Relaxed structures: Fm-3m HoAs(100) on F-43m HfPdSn(100)

5 cells of HoAs(100) on 4 of HfPdSn(100), with [031] along [01-1]; the film is strained by −2.2% and −2.2% in the plane and +0.8% along its normal. The learned potential PET-MAD placed the film on the substrate, for up to three pairs of terminations. DFT then relaxed up to 6 Å on each side of the interface, with the rest of the substrate held and the rest of the film rigid, and the same atoms of each slab alone.

The interface (20 As, 28 Hf, 20 Ho, 28 Pd and 28 Sn atoms), relaxed in r2SCAN+rVV10:
124
Lattice="0 8.911 0 -8.911 0 0 0 0 46.08" pbc="T T F"
Pd -2.224 4.452 6.948
Pd -6.68 8.907 6.948
Sn -2.226 2.048 8.095
Sn -6.682 2.405 8.092
Sn -6.682 6.503 8.095
Sn -2.226 6.86 8.092
Hf -4.443 0.002 8.32
Hf -0.012 0.003 8.318
Hf -8.899 4.457 8.32
Hf -4.468 4.459 8.318
Pd -8.91 2.229 9.836
Pd -4.455 2.228 9.837
Pd -4.454 6.684 9.836
Pd 0 6.684 9.837
Sn -8.909 0 11.401
Sn -4.458 0.001 11.403
Hf -6.682 2.232 11.383
Hf -2.227 2.225 11.383
Sn -4.453 4.456 11.401
Sn -0.002 4.456 11.403
Hf -6.682 6.68 11.383
Hf -2.227 6.688 11.383
Pd -6.683 0 12.959
Pd -2.228 0 12.959
Pd -6.683 4.455 12.959
Pd -2.228 4.455 12.959
Hf -4.455 0 14.534
Hf 0 0 14.534
Sn -6.683 2.228 14.534
Sn -2.228 2.228 14.534
Hf -4.455 4.455 14.534
Hf 0 4.455 14.534
Sn -6.683 6.683 14.534
Sn -2.228 6.683 14.534
Pd -4.455 2.228 16.109
Pd 0 2.228 16.109
Pd -4.455 6.683 16.109
Pd 0 6.683 16.109
Sn -4.455 0 17.685
Sn 0 0 17.685
Hf -6.683 2.228 17.685
Hf -2.228 2.228 17.685
Sn -4.455 4.455 17.685
Sn 0 4.455 17.685
Hf -6.683 6.683 17.685
Hf -2.228 6.683 17.685
Pd -6.683 0 19.26
Pd -2.228 0 19.26
Pd -6.683 4.455 19.26
Pd -2.228 4.455 19.26
Hf -4.455 0 20.835
Hf 0 0 20.835
Sn -6.683 2.228 20.835
Sn -2.228 2.228 20.835
Hf -4.455 4.455 20.835
Hf 0 4.455 20.835
Sn -6.683 6.683 20.835
Sn -2.228 6.683 20.835
Pd -4.455 2.228 22.41
Pd 0 2.228 22.41
Pd -4.455 6.683 22.41
Pd 0 6.683 22.41
Sn -8.904 -0.001 23.994
Hf -6.689 2.248 23.979
Hf -2.222 2.208 23.979
Sn -4.466 4.462 23.995
Sn -0.008 4.456 23.994
Hf -6.689 6.703 23.978
Hf -2.222 6.664 23.978
Sn -4.445 8.905 23.995
Pd -6.67 0.013 25.548
Pd -2.242 4.444 25.549
Pd -6.708 4.509 25.557
Pd -2.203 8.858 25.556
Hf -4.433 0.149 27.134
Sn -2.303 2.195 27.108
Sn -6.609 2.261 27.108
Hf -4.48 4.306 27.136
Hf -0.046 4.532 27.182
Sn -2.157 6.649 27.2
Sn -6.756 6.718 27.2
Hf -8.866 8.837 27.182
Pd -0.001 2.229 28.454
Pd -4.457 6.685 28.535
As -8.109 0.415 30.149
As -0.804 4.045 30.147
As -4.457 2.231 30.219
Ho -0.001 6.686 30.189
As -6.155 5.767 30.313
As -2.758 7.605 30.312
Ho -1.888 1.326 30.401
Ho -7.025 3.134 30.401
Ho -3.479 4.86 30.528
Ho -5.434 8.511 30.527
Ho -8.054 0.448 33.199
As -1.786 1.35 33.237
Ho -4.457 2.23 33.247
As -7.128 3.111 33.237
Ho -0.859 4.013 33.199
Ho -6.243 5.798 33.229
As -0.001 6.686 33.151
Ho -2.67 7.574 33.229
As -3.541 4.893 33.287
As -5.372 8.479 33.286
As -8.021 0.449 36.096
Ho -1.784 1.339 36.127
As -4.457 2.231 36.096
Ho -7.13 3.121 36.127
As -0.893 4.013 36.096
Ho -3.566 4.904 36.127
As -6.239 5.795 36.096
Ho -0.001 6.686 36.127
As -2.675 7.577 36.096
Ho -5.348 8.468 36.127
Ho -8.022 0.45 38.941
Ho -4.458 2.232 38.941
Ho -0.893 4.014 38.941
Ho -6.24 5.796 38.941
Ho -2.676 7.579 38.941
As -1.783 1.341 39.103
As -7.13 3.123 39.103
As -3.565 4.905 39.103
As -0.001 6.687 39.103
As -5.348 8.47 39.103

The strained slab of Fm-3m HoAs(100) alone (20 As and 20 Ho atoms), relaxed in r2SCAN+rVV10:
40
Lattice="0 8.911 0 -8.911 0 0 0 0 22.4" pbc="T T F"
As -8.019 0.45 6.798
As -4.454 2.232 6.798
As -0.89 4.014 6.798
As -6.236 5.796 6.798
As -2.672 7.579 6.798
Ho -1.781 1.341 6.972
Ho -7.128 3.123 6.972
Ho -3.563 4.905 6.972
Ho -8.91 6.687 6.972
Ho -5.345 8.47 6.972
Ho -8.018 0.449 9.746
Ho -4.454 2.231 9.746
Ho -0.89 4.013 9.746
Ho -6.236 5.795 9.746
Ho -2.672 7.577 9.746
As -1.781 1.34 9.789
As -7.127 3.122 9.789
As -3.563 4.904 9.789
As -8.91 6.686 9.789
As -5.345 8.469 9.789
As -8.019 0.448 12.645
As -4.454 2.23 12.645
As -0.89 4.012 12.645
As -6.236 5.794 12.645
As -2.672 7.576 12.645
Ho -1.781 1.338 12.676
Ho -7.127 3.12 12.676
Ho -3.563 4.902 12.676
Ho -8.909 6.685 12.676
Ho -5.345 8.467 12.676
Ho -8.019 0.449 15.49
Ho -4.455 2.231 15.49
Ho -0.891 4.013 15.49
Ho -6.237 5.795 15.49
Ho -2.673 7.577 15.49
As -1.78 1.34 15.652
As -7.127 3.122 15.652
As -3.562 4.904 15.652
As -8.909 6.686 15.652
As -5.345 8.468 15.652
